Relaxed structures: P63/mmc Zr(0001) on P63/mmc AgCoO2(0001)

3 cells of Zr(0001) on 4 of AgCoO2(0001), with [01-10] along [1-210]; the film is strained by +1.8% and +1.8% in the plane and −1.1% along its normal. The learned potential PET-MAD placed the film on the substrate, for up to three pairs of terminations. DFT then relaxed up to 6 Å on each side of the interface, with the rest of the substrate held and the rest of the film rigid, and the same atoms of each slab alone.

The interface (Ag16Co16O32Zr15), relaxed in r2SCAN+rVV10:
79
Lattice="2.8529 4.9414 0 -5.7059 0 0 0 0 50.4" pbc="T T F"
Ag -4.272 0.669 7.248
Ag -1.419 0.669 7.248
O -2.853 1.622 8.931
O 0 1.622 8.931
O -1.426 4.153 8.973
O 1.427 4.153 8.973
Co -2.854 0.002 9.928
Co -0.002 0.002 9.928
Co -1.428 2.477 9.873
Co 1.425 2.477 9.873
O -2.854 3.282 10.835
O -0.001 3.282 10.835
O -4.281 0.843 10.851
O -1.428 0.843 10.851
Ag -4.279 0.824 12.944
Ag -1.427 0.824 12.944
Ag -2.853 3.294 12.944
Ag 0 3.294 12.944
O -4.279 0.824 15.046
O -1.427 0.824 15.046
O -2.853 3.294 15.046
O 0 3.294 15.046
Co -2.853 0 16.005
Co 0 0 16.005
Co -1.426 2.471 16.005
Co 1.426 2.471 16.005
O -2.853 1.647 16.963
O 0 1.647 16.963
O -1.427 4.118 16.963
O 1.426 4.118 16.963
Ag -2.853 1.647 19.065
Ag 0 1.647 19.065
Ag -1.427 4.118 19.065
Ag 1.426 4.118 19.065
O -2.853 1.647 21.167
O 0 1.647 21.167
O -1.427 4.118 21.167
O 1.426 4.118 21.167
Co -2.853 0 22.126
Co 0 0 22.126
Co -1.426 2.471 22.126
Co 1.426 2.471 22.126
O -4.279 0.824 23.084
O -1.427 0.824 23.084
O -2.853 3.294 23.084
O 0 3.294 23.084
Ag -4.279 0.824 25.186
Ag -1.427 0.824 25.186
Ag -2.853 3.294 25.186
Ag 0 3.294 25.186
O -4.274 0.821 27.293
O -1.428 0.819 27.296
O -2.849 3.308 27.281
O 0.005 3.313 27.282
Co -4.271 2.479 28.224
Co -1.425 2.477 28.224
Co -5.704 0.002 28.263
Co -2.847 0.009 28.277
O -2.847 1.683 29.201
O 0.003 1.664 29.175
O -1.435 4.112 29.193
O 1.42 4.106 29.217
Ag 0.672 2.695 31.02
Ag -2.192 3.067 31.023
Zr -0.627 0.393 32.843
Zr -3.479 2.035 33.279
Zr -0.619 3.706 33.28
Zr -4.567 0.394 35.593
Zr -1.54 1.939 35.574
Zr 1.318 3.777 35.583
Zr -0.634 0.387 38.142
Zr -3.487 2.034 38.142
Zr -0.634 3.681 38.142
Zr -4.439 0.38 40.735
Zr -1.586 2.027 40.735
Zr 1.267 3.674 40.735
Zr -0.647 0.375 43.136
Zr -3.5 2.022 43.136
Zr -0.647 3.669 43.136

The strained slab of P63/mmc Zr(0001) alone (Zr15), relaxed in r2SCAN+rVV10:
15
Lattice="2.8529 4.9414 0 -5.7059 0 0 0 0 23.04" pbc="T T F"
Zr -0.629 0.438 6.548
Zr -3.482 2.085 6.548
Zr -0.629 3.732 6.548
Zr -4.429 0.438 8.929
Zr -1.576 2.085 8.929
Zr 1.277 3.732 8.929
Zr -0.622 0.436 11.515
Zr -3.475 2.083 11.515
Zr -0.622 3.73 11.515
Zr -4.427 0.429 14.109
Zr -1.574 2.076 14.109
Zr 1.279 3.723 14.109
Zr -0.635 0.424 16.51
Zr -3.488 2.071 16.51
Zr -0.635 3.718 16.51
